Relaxed surfaces of In3AlN4 (I-42m)

Miller indices refer to the conventional cell with roughly a = 4.8 Å, c = 9.6 Å. A slab's termination, or an adsorbate's site, needn't be the most stable one. Unless it was free, the lattice is the bulk crystal's, which may come from another functional.

A (110) slab (3 Al, 9 In and 12 N atoms), relaxed in r2SCAN+rVV10 with the first 8 atoms held:
24
Lattice="5.888 0 0 -1.9211 5.5657 0 0 0 23.0446" pbc="T T F"
In 0 0 10.587
N 1.982 0.884 10.587
Al 1.983 2.783 10.587
N 3.778 3.404 10.587
N 1.087 3.422 12.135
In 2.944 0 12.296
In -0.961 2.783 12.296
N 4.992 0.639 12.457
N 1.77 0.647 7.133
N 3.933 3.681 7.133
In 2.154 2.661 7.314
Al -1.756 5.448 7.434
N 4.96 0.662 8.707
In -0.949 2.793 8.825
In 1.017 5.551 8.825
N 1.076 3.43 9.042
Al 5.877 0.008 14.044
N 1.785 0.63 14.035
In 1.995 2.775 14.025
N 3.954 3.673 14.035
N 4.976 0.65 15.552
In -0.803 2.694 15.579
In 1.158 5.445 15.579
N 1.094 3.417 15.894

A (102) slab (6 Al, 18 In and 24 N atoms), relaxed in r2SCAN+rVV10:
48
Lattice="4.8329 0 0 0 13.6157 0 0 0 23.1493" pbc="T T F"
N 3.612 6.802 7.147
N 3.492 10.375 7.294
N 3.423 13.454 7.342
N 3.778 3.361 7.423
In 2.576 8.55 7.441
In 2.581 1.693 7.479
In 2.585 5.04 7.479
Al 2.592 11.895 7.623
N 1.257 11.895 8.902
N 1.077 1.832 9.008
Al 4.814 3.371 8.988
N 1.055 4.933 9.004
In 4.801 6.78 8.966
In 4.815 10.176 8.981
In 4.821 13.612 8.957
N 1.272 8.466 9.161
N 3.713 3.381 10.57
In 2.393 1.657 10.749
In 2.383 5.071 10.732
N 3.485 6.917 10.703
Al 2.382 8.465 10.734
N 3.469 10.021 10.718
In 2.389 11.883 10.768
N 3.723 13.566 10.858
N 1.306 8.465 12.292
N 1.069 1.498 12.446
In 4.799 3.345 12.417
In 4.81 6.759 12.4
In 4.805 10.148 12.382
N 1.053 12.01 12.431
Al 4.798 13.566 12.416
N 1.297 5.034 12.579
N 3.688 13.565 13.988
N 3.472 3.483 14.145
N 3.494 6.583 14.141
In 2.384 1.635 14.184
Al 2.398 5.044 14.161
In 2.405 8.419 14.192
N 3.674 10.136 14.247
In 2.399 11.855 14.168
Al 0.176 10.136 15.526
In 0.169 3.375 15.67
N 1.361 5.055 15.726
In 0.164 6.723 15.671
In 0.16 13.481 15.708
N 1.006 8.578 15.807
N 1.076 11.657 15.855
N 1.196 1.614 16.003

A (111) slab (7 Al, 21 In and 28 N atoms), relaxed in r2SCAN+rVV10 with the first 20 atoms held:
56
Lattice="6.8347 0 0 -3.4174 10.1803 0 0 0 25.1714" pbc="T T F"
N 3.417 7.477 10.672
N 0 7.369 10.976
In 0 3.369 11.194
Al 3.417 3.369 11.194
N 1.87 4.406 11.563
N 4.965 4.406 11.563
In 1.709 0.538 11.999
In 5.126 0.538 11.999
N 3.417 1.813 12.282
N 0 1.705 12.586
Al 0 7.886 12.803
In 3.417 7.886 12.803
N -1.547 8.923 13.173
N 1.547 8.923 13.173
In 1.709 5.054 13.608
In 5.126 5.054 13.608
N 0 6.33 13.892
N 3.417 6.221 14.195
Al 0 2.222 14.413
In 3.417 2.222 14.413
In -1.703 7.495 7.383
In 1.703 7.495 7.383
N 0 8.645 7.461
In 3.417 4.31 7.615
N 3.417 8.555 7.728
N -1.6 5.524 8.242
N 1.6 5.524 8.242
Al 0 4.658 8.256
In 1.731 1.712 8.841
In 5.104 1.712 8.841
N 0 2.938 8.914
N 3.417 2.86 9.352
Al 3.417 9.026 9.542
In 0 9.03 9.605
N -1.875 10.086 9.883
N 1.875 10.086 9.883
In -1.733 6.195 10.409
In 1.733 6.195 10.409
N 1.557 3.236 14.745
N 5.278 3.236 14.745
In -1.734 9.514 15.286
In 1.734 9.514 15.286
N 0 0.644 15.436
N 3.417 0.49 15.729
Al 3.417 6.718 16.055
In 0 6.751 16.171
N -1.87 7.705 16.289
N 1.87 7.705 16.289
N 3.417 5.07 16.882
In 1.737 3.873 16.956
In 5.098 3.873 16.956
N 0 4.939 17.206
Al 3.417 1.275 17.395
In 0 1.281 17.532
N 1.867 1.961 17.964
N 4.968 1.961 17.964

A (112) slab (4 Al, 12 In and 16 N atoms), relaxed in r2SCAN+rVV10 with the first 16 atoms held:
32
Lattice="5.888 0 0 0 6.8347 0 0 0 23.5725" pbc="T T F"
In 1.921 0 9.953
In 4.865 1.709 9.953
Al 1.921 3.417 9.953
In 4.865 5.126 9.953
N 2.817 1.87 10.592
N 0.127 3.417 10.574
N 2.817 4.965 10.592
N 5.827 0 10.837
Al 5.826 0 12.736
In 2.882 1.709 12.736
In 5.826 3.417 12.736
In 2.882 5.126 12.736
N 4.031 0 13.357
N 0.834 1.547 13.375
N 0.834 5.287 13.375
N 3.844 3.417 13.62
In 3.816 3.417 6.945
In 0.989 1.78 7.073
In 0.989 5.054 7.073
Al 3.913 0 7.487
N 2.086 0 7.662
N 4.817 1.571 7.696
N 4.817 5.264 7.696
N 1.934 3.417 8.079
Al 3.844 3.417 15.517
In 3.87 0 15.647
In 0.877 1.733 15.63
In 0.877 5.101 15.63
N 2.056 3.417 15.892
N 4.724 1.873 15.991
N 4.724 4.961 15.991
N 1.858 0 16.156
